Relaxed structures: Fm-3m BaS(100) on P42/mnm ZnF2(100)

2 cells of BaS(100) on 3 of ZnF2(100), with [011] along [010]; the film is strained by +4.0% and +3.7% in the plane and −1.2% along its normal. The learned potential PET-MAD placed the film on the substrate, for up to three pairs of terminations. DFT then relaxed up to 6 Å on each side of the interface, with the rest of the substrate held and the rest of the film rigid, and the same atoms of each slab alone.

The interface (12 Ba, 48 F, 12 S and 24 Zn atoms), relaxed in r2SCAN+rVV10:
96
Lattice="0 4.683 0 -9.3961 0 0 0 0 50.4" pbc="T T F"
F -6.267 1.725 7.314
F -3.135 1.725 7.314
F -0.003 1.725 7.314
Zn -7.832 2.306 8.287
Zn -4.7 2.306 8.287
Zn -1.568 2.306 8.287
F -6.265 3.37 9.164
F -3.133 3.37 9.164
F -0.001 3.37 9.164
F -7.829 0.973 9.777
F -4.697 0.973 9.777
F -1.565 0.973 9.777
Zn -9.395 0.006 10.662
Zn -6.263 0.006 10.662
Zn -3.131 0.006 10.662
F -7.829 3.748 11.566
F -4.696 3.748 11.566
F -1.564 3.748 11.566
F -6.264 1.41 12.1
F -3.132 1.41 12.1
F 0 1.41 12.1
Zn -7.83 2.341 13.007
Zn -4.698 2.341 13.007
Zn -1.566 2.341 13.007
F -6.264 3.265 13.93
F -3.132 3.265 13.93
F 0 3.265 13.93
F -7.83 0.924 14.425
F -4.698 0.924 14.425
F -1.566 0.924 14.425
Zn -6.264 0 15.348
Zn -3.132 0 15.348
Zn 0 0 15.348
F -7.83 3.76 16.272
F -4.698 3.76 16.272
F -1.566 3.76 16.272
F -6.264 1.418 16.766
F -3.132 1.418 16.766
F 0 1.418 16.766
Zn -7.83 2.341 17.69
Zn -4.698 2.341 17.69
Zn -1.566 2.341 17.69
F -6.264 3.265 18.613
F -3.132 3.265 18.613
F 0 3.265 18.613
F -7.83 0.924 19.108
F -4.698 0.924 19.108
F -1.566 0.924 19.108
Zn -6.264 0 20.031
Zn -3.132 0 20.031
Zn 0 0 20.031
F -4.728 3.679 20.829
F -1.536 3.679 20.829
F -7.83 3.716 20.936
F -3.132 1.235 21.579
F -9.328 1.363 21.556
F -6.332 1.362 21.556
Zn -4.78 2.337 22.296
Zn -1.484 2.337 22.296
Zn -7.83 2.452 22.545
F -3.132 3.333 22.837
F -6.215 3.467 23.216
F -0.048 3.466 23.217
F -4.694 1.116 23.927
F -1.57 1.116 23.927
F -7.83 1.182 24.157
Zn -3.132 4.648 24.204
Zn -6.156 0.046 24.938
Zn -0.108 0.046 24.938
F -4.463 3.538 25.179
F -1.801 3.538 25.179
F -7.83 3.667 25.278
Ba -3.132 2.719 27.185
S -5.607 0.525 27.296
S -0.657 0.525 27.296
Ba -7.83 2.669 27.484
S -3.131 2.794 30.436
Ba -5.465 0.436 30.465
Ba -0.798 0.436 30.465
S -7.829 2.808 30.564
S -5.48 0.449 33.636
S -0.782 0.449 33.636
Ba -7.829 2.79 33.636
Ba -3.131 2.79 33.636
Ba -5.48 0.449 36.791
Ba -0.782 0.449 36.791
S -7.829 2.79 36.791
S -3.131 2.79 36.791
S -5.484 0.453 39.968
S -0.786 0.453 39.968
Ba -7.824 2.795 39.965
Ba -3.126 2.795 39.965
Ba -5.479 0.448 43.044
Ba -0.781 0.448 43.044
S -7.83 2.791 43.057
S -3.132 2.791 43.057

The strained slab of Fm-3m BaS(100) alone (12 Ba and 12 S atoms), relaxed in r2SCAN+rVV10:
24
Lattice="0 4.683 0 -9.3961 0 0 0 0 28.8" pbc="T T F"
S -5.478 0.449 6.556
S -0.78 0.448 6.553
Ba -7.826 2.788 6.565
Ba -3.127 2.788 6.562
Ba -0.78 0.441 9.648
Ba -5.479 0.452 9.648
S -7.827 2.797 9.645
S -3.129 2.795 9.642
S -5.478 0.446 12.826
S -0.78 0.446 12.826
Ba -7.827 2.787 12.826
Ba -3.129 2.787 12.826
Ba -5.478 0.446 15.981
Ba -0.78 0.446 15.981
S -7.827 2.787 15.981
S -3.129 2.787 15.981
S -5.482 0.45 19.158
S -0.784 0.45 19.158
Ba -7.823 2.792 19.155
Ba -3.125 2.792 19.155
Ba -5.477 0.445 22.234
Ba -0.779 0.445 22.234
S -7.828 2.788 22.247
S -3.13 2.788 22.247
